Relaxed structures from a DFT study of the Mo-terminated A15 Mo3Si(001) / 4 atomic planes of hcp Ru(0001) / Mo-terminated A15 Mo3Si(001) junction

They can include metastable forms and reference structures, such as a clean host or a free molecule. Learned potentials proposed many of the starting structures, and made any amorphous part.

The stack (Mo104Ru60Si32), relaxed in r2SCAN under constraints:
196
Lattice="9.762 0 0 -0.125 9.7596 0 0 0 43" pbc="T T F"
Mo -0.031 2.44 6.5
Mo 4.85 2.44 6.5
Mo -0.094 7.32 6.5
Mo 4.787 7.32 6.5
Si 0 0 7.721
Si 4.881 0 7.721
Mo 2.424 1.22 7.721
Mo 7.305 1.22 7.721
Mo 2.395 3.66 7.721
Mo 7.276 3.66 7.721
Si -0.062 4.88 7.721
Si 4.818 4.88 7.721
Mo 2.361 6.1 7.721
Mo 7.242 6.1 7.721
Mo 2.332 8.54 7.721
Mo 7.213 8.54 7.721
Mo -0.031 2.44 8.943
Mo 4.85 2.44 8.943
Mo -0.094 7.32 8.943
Mo 4.787 7.32 8.943
Mo 1.22 0.001 10.165
Mo 6.101 0.001 10.165
Si 2.409 2.44 10.165
Si 7.29 2.44 10.165
Mo 1.158 4.881 10.165
Mo 3.598 4.879 10.165
Mo 6.039 4.881 10.165
Mo 8.479 4.879 10.165
Si 2.347 7.32 10.165
Si 7.228 7.32 10.165
Mo 3.536 9.758 10.165
Mo 8.417 9.758 10.165
Mo -0.03 2.44 11.383
Mo 4.848 2.44 11.394
Mo 4.789 7.318 11.386
Mo 9.666 7.321 11.404
Mo 2.42 1.228 12.64
Mo 7.296 1.211 12.636
Mo 7.28 3.648 12.628
Mo 2.406 3.662 12.644
Si -0.039 4.884 12.637
Mo 2.372 6.106 12.631
Mo 7.248 6.085 12.622
Mo 7.203 8.529 12.633
Mo 2.324 8.554 12.622
Si 9.623 9.754 12.65
Si 4.867 0 12.66
Si 4.838 4.877 12.67
Mo -0.025 2.438 13.751
Mo 4.851 2.436 13.778
Mo 4.781 7.317 13.766
Mo 9.667 7.324 13.809
Mo 1.18 0.05 15.125
Mo 1.214 4.877 15.133
Mo 3.646 4.887 15.119
Mo 8.538 4.857 15.053
Si 7.22 7.254 15.084
Si 2.326 7.384 15.084
Mo 5.937 9.738 15.124
Mo 8.368 9.754 15.118
Mo 3.603 0.031 15.171
Si 7.299 2.409 15.156
Si 2.438 2.478 15.221
Mo 6.1 4.846 15.213
Mo -0.029 2.481 16.119
Mo 4.735 7.309 16.119
Mo 4.899 2.393 16.161
Mo -0.081 7.331 16.193
Ru 2.397 6.527 17.435
Ru 7.152 8.054 17.363
Ru 7.771 5.39 17.616
Ru 3.16 4.021 17.718
Ru 1.904 9.14 17.748
Ru 9.2 0.143 17.823
Ru 6.64 0.826 17.753
Ru 5.985 3.585 17.924
Ru 0.549 4.717 17.88
Ru 3.765 1.308 17.951
Ru 1.396 2.007 17.997
Ru 5.246 5.946 17.999
Ru 4.588 8.782 17.976
Ru 8.35 2.77 18.053
Ru 9.663 7.286 18.463
Ru 2.145 5.156 19.924
Ru 6.843 6.55 19.915
Ru 6.142 9.067 19.949
Ru 0.928 0.468 19.981
Ru 8.094 1.22 20.035
Ru 5.498 1.876 19.966
Ru 2.916 2.569 19.989
Ru 0.247 3.213 20.022
Ru 4.686 4.395 19.956
Ru 4.056 7.096 19.973
Ru 7.351 4.012 20.088
Ru 3.321 9.665 20.084
Ru 1.597 7.754 20.203
Ru 9.263 5.678 20.269
Ru 8.598 8.506 20.296
Ru 5.294 5.944 21.877
Ru 1.534 1.979 21.959
Ru 4.598 8.713 22.026
Ru 6.632 0.792 22.093
Ru 8.327 2.798 22.068
Ru 9.279 0.419 22.225
Ru 3.997 1.442 22.16
Ru 5.858 3.427 22.154
Ru 3.184 4.024 22.163
Ru 0.737 4.785 22.233
Ru 2.56 6.565 22.185
Ru 7.015 7.871 22.18
Ru 0.043 7.283 22.337
Ru 1.816 9.196 22.281
Ru 7.787 5.401 22.455
Ru 0.309 2.908 23.822
Ru 4.381 7.124 23.853
Ru 4.583 4.721 24.116
Ru 8.463 8.737 24.12
Ru 5.43 1.799 24.252
Ru 2.785 2.178 24.293
Ru 3.331 9.543 24.282
Ru 8.007 1.453 24.368
Ru 6.043 9.162 24.39
Ru 9.311 5.426 24.514
Ru 0.869 0.515 24.871
Ru 6.993 3.986 24.929
Ru 6.912 6.66 24.949
Ru 2.03 7.003 25.007
Ru 2.031 4.443 25.056
Mo 9.46 7.683 25.884
Mo 9.396 3.092 26.046
Mo 4.483 3.216 26.028
Mo 4.436 7.933 26.073
Mo 8.2 0.575 27.008
Mo 3.298 0.682 26.973
Mo 5.751 0.614 27.094
Si 6.941 2.991 27.148
Si 6.938 7.927 27.088
Si 2.065 3.065 27.162
Mo 5.69 5.49 27.158
Mo 8.154 5.455 27.185
Mo 3.288 5.557 27.205
Si 2.029 7.985 27.235
Mo 0.873 0.615 27.319
Mo 0.82 5.499 27.26
Mo 4.505 3.053 28.441
Mo 9.337 7.966 28.382
Mo 9.38 3.011 28.452
Mo 4.466 7.981 28.461
Si 4.535 0.633 29.564
Si 9.389 0.608 29.648
Mo 6.959 1.833 29.612
Mo 2.064 4.289 29.629
Mo 6.936 4.276 29.612
Si 4.49 5.503 29.616
Si 9.356 5.506 29.625
Mo 6.906 6.721 29.603
Mo 6.871 9.156 29.604
Mo 2.096 1.851 29.65
Mo 2.035 6.733 29.651
Mo 2.015 9.174 29.66
Mo 4.518 3.056 30.849
Mo 9.331 7.937 30.829
Mo 9.398 3.062 30.856
Mo 4.462 7.948 30.856
Mo 0.888 0.624 32.084
Mo 3.329 0.622 32.084
Mo 5.769 0.624 32.084
Mo 8.21 0.622 32.084
Si 2.077 3.063 32.084
Si 6.958 3.063 32.084
Mo 0.826 5.504 32.084
Mo 3.266 5.501 32.084
Mo 5.707 5.504 32.084
Mo 8.147 5.501 32.084
Si 2.015 7.943 32.084
Si 6.896 7.943 32.084
Mo 4.518 3.063 33.306
Mo 9.399 3.063 33.306
Mo 4.455 7.943 33.306
Mo 9.336 7.943 33.306
Si 4.549 0.623 34.527
Si 9.43 0.623 34.527
Mo 2.092 1.843 34.527
Mo 6.973 1.843 34.527
Mo 2.063 4.283 34.527
Mo 6.944 4.283 34.527
Si 4.486 5.503 34.527
Si 9.367 5.503 34.527
Mo 2.029 6.722 34.527
Mo 6.91 6.722 34.527
Mo 2 9.163 34.527
Mo 6.881 9.163 34.527
Mo 4.518 3.063 35.749
Mo 9.399 3.063 35.749
Mo 4.455 7.943 35.749
Mo 9.336 7.943 35.749

One of the parted halves (Mo52Ru60Si16), relaxed in r2SCAN with the first 32 atoms held:
128
Lattice="9.762 0 0 -0.125 9.7596 0 0 0 43" pbc="T T F"
Mo -0.031 2.44 6.5
Mo 4.85 2.44 6.5
Mo -0.094 7.32 6.5
Mo 4.787 7.32 6.5
Si 0 0 7.722
Si 4.881 0 7.722
Mo 2.424 1.22 7.722
Mo 7.305 1.22 7.722
Mo 2.395 3.66 7.722
Mo 7.276 3.66 7.722
Si -0.062 4.88 7.722
Si 4.818 4.88 7.722
Mo 2.361 6.1 7.722
Mo 7.242 6.1 7.722
Mo 2.332 8.54 7.722
Mo 7.213 8.54 7.722
Mo -0.031 2.44 8.943
Mo 4.85 2.44 8.943
Mo -0.094 7.32 8.943
Mo 4.787 7.32 8.943
Mo 1.22 0.001 10.165
Mo 6.101 0.001 10.165
Si 2.409 2.44 10.165
Si 7.29 2.44 10.165
Mo 1.158 4.881 10.165
Mo 3.598 4.879 10.165
Mo 6.039 4.881 10.165
Mo 8.479 4.879 10.165
Si 2.347 7.32 10.165
Si 7.228 7.32 10.165
Mo 3.536 9.758 10.165
Mo 8.417 9.758 10.165
Mo -0.031 2.44 11.397
Mo 4.85 2.439 11.384
Mo -0.092 7.316 11.384
Mo 4.786 7.319 11.389
Mo 2.416 1.211 12.644
Mo 7.302 1.227 12.638
Mo 2.398 3.646 12.636
Mo 7.289 3.66 12.642
Si 4.838 4.88 12.636
Mo 2.365 6.082 12.623
Mo 7.255 6.104 12.629
Mo 2.321 8.529 12.632
Mo 7.207 8.553 12.619
Si 4.74 9.756 12.649
Si -0.044 4.875 12.68
Si 9.623 9.758 12.66
Mo -0.026 2.435 13.786
Mo 4.857 2.435 13.755
Mo 4.784 7.324 13.78
Mo 9.664 7.313 13.765
Mo 6.063 0.036 15.11
Mo 3.645 4.854 15.067
Mo 6.092 4.883 15.116
Mo 8.521 4.883 15.143
Si 2.334 7.251 15.081
Si 7.219 7.381 15.079
Mo 1.053 9.735 15.123
Mo 3.484 9.746 15.148
Mo 8.485 0.031 15.18
Si 2.42 2.406 15.183
Si 7.32 2.475 15.209
Mo 1.217 4.841 15.242
Mo 4.869 2.476 16.125
Mo 4.795 7.292 16.132
Mo 9.629 7.317 16.117
Mo 0.012 2.388 16.175
Ru 7.308 6.536 17.426
Ru 2.287 8.06 17.376
Ru 4.31 0.159 17.82
Ru 1.731 0.817 17.765
Ru 8.098 4.032 17.819
Ru 5.442 4.71 17.832
Ru 2.882 5.394 17.761
Ru 6.785 9.194 17.787
Ru 8.641 1.345 17.992
Ru 6.282 2.037 18.003
Ru 3.442 2.762 18.025
Ru 1.067 3.587 17.968
Ru 0.327 5.935 17.99
Ru 9.428 8.781 17.969
Ru 4.828 7.318 18.361
Ru 7.005 5.17 19.939
Ru 5.788 0.542 20.025
Ru 3.173 1.23 20.031
Ru 0.568 1.888 20.021
Ru 5.104 3.202 20.027
Ru 9.581 4.474 20.032
Ru 1.838 6.498 20.026
Ru 8.946 7.107 20.033
Ru 1.166 9.075 19.982
Ru 7.722 2.575 20.088
Ru 2.48 3.921 20.105
Ru 4.373 5.693 20.127
Ru 6.464 7.783 20.117
Ru 3.653 8.489 20.127
Ru 8.239 9.677 20.119
Ru 0.299 6.018 22.147
Ru 4.282 0.184 22.198
Ru 1.667 0.808 22.157
Ru 8.823 1.465 22.17
Ru 6.195 2.094 22.168
Ru 3.582 2.763 22.175
Ru 0.968 3.407 22.155
Ru 8.111 4.083 22.192
Ru 5.539 4.705 22.178
Ru 2.889 5.386 22.204
Ru 7.455 6.638 22.172
Ru 4.836 7.313 22.167
Ru 2.196 7.972 22.183
Ru 9.388 8.62 22.179
Ru 6.754 9.268 22.213
Ru 5.778 0.612 24.248
Ru 3.153 1.253 24.223
Ru 0.543 1.924 24.221
Ru 7.708 2.559 24.223
Ru 5.089 3.216 24.221
Ru 2.48 3.852 24.227
Ru 9.623 4.497 24.209
Ru 7.026 5.144 24.234
Ru 4.403 5.805 24.217
Ru 1.793 6.476 24.237
Ru 8.951 7.12 24.211
Ru 6.35 7.76 24.227
Ru 3.725 8.42 24.228
Ru 1.123 9.072 24.224
Ru 8.273 9.707 24.232

One of the parted halves (Mo52Si16), relaxed in r2SCAN with the first 32 atoms held:
68
Lattice="9.762 0 0 -0.125 9.7596 0 0 0 43" pbc="T T F"
Mo 1.077 2.048 32.052
Mo 3.517 2.046 32.052
Mo 5.958 2.048 32.052
Mo 8.398 2.046 32.052
Si 2.266 4.487 32.052
Si 7.147 4.487 32.052
Mo 1.015 6.928 32.052
Mo 3.455 6.926 32.052
Mo 5.896 6.928 32.052
Mo 8.336 6.926 32.052
Si 2.204 9.367 32.052
Si 7.084 9.367 32.052
Mo 4.707 4.487 33.274
Mo 9.587 4.487 33.274
Mo 4.644 9.367 33.274
Mo 9.525 9.367 33.274
Mo 2.314 0.827 34.495
Mo 7.195 0.827 34.495
Si 4.738 2.047 34.495
Si 9.619 2.047 34.495
Mo 2.28 3.267 34.495
Mo 7.161 3.267 34.495
Mo 2.252 5.707 34.495
Mo 7.133 5.707 34.495
Si 4.675 6.927 34.495
Si 9.556 6.927 34.495
Mo 2.218 8.147 34.495
Mo 7.099 8.147 34.495
Mo 4.707 4.487 35.717
Mo 9.587 4.487 35.717
Mo 4.644 9.367 35.717
Mo 9.525 9.367 35.717
Mo 4.705 4.483 26.066
Mo 9.588 4.489 26.067
Mo 4.644 9.369 26.067
Mo 9.523 9.364 26.067
Si 2.266 4.487 27.021
Si 7.146 4.487 27.021
Si 2.203 9.367 27.021
Si 7.084 9.367 27.021
Mo 1.084 2.04 27.206
Mo 5.965 2.039 27.206
Mo 3.51 2.054 27.206
Mo 8.391 2.054 27.205
Mo 1.022 6.92 27.206
Mo 3.448 6.933 27.206
Mo 5.903 6.921 27.206
Mo 8.329 6.934 27.206
Mo 4.707 4.487 28.373
Mo 9.587 4.487 28.373
Mo 4.644 9.367 28.373
Mo 9.526 9.367 28.373
Mo 2.314 0.82 29.581
Mo 7.195 0.82 29.581
Si 4.738 2.047 29.597
Si 9.619 2.047 29.597
Mo 2.281 3.274 29.58
Mo 7.162 3.275 29.581
Mo 2.251 5.7 29.58
Mo 7.132 5.7 29.581
Si 4.675 6.927 29.597
Si 9.556 6.927 29.597
Mo 2.218 8.154 29.581
Mo 7.099 8.154 29.581
Mo 4.706 4.487 30.83
Mo 9.587 4.487 30.83
Mo 4.644 9.367 30.83
Mo 9.525 9.367 30.83
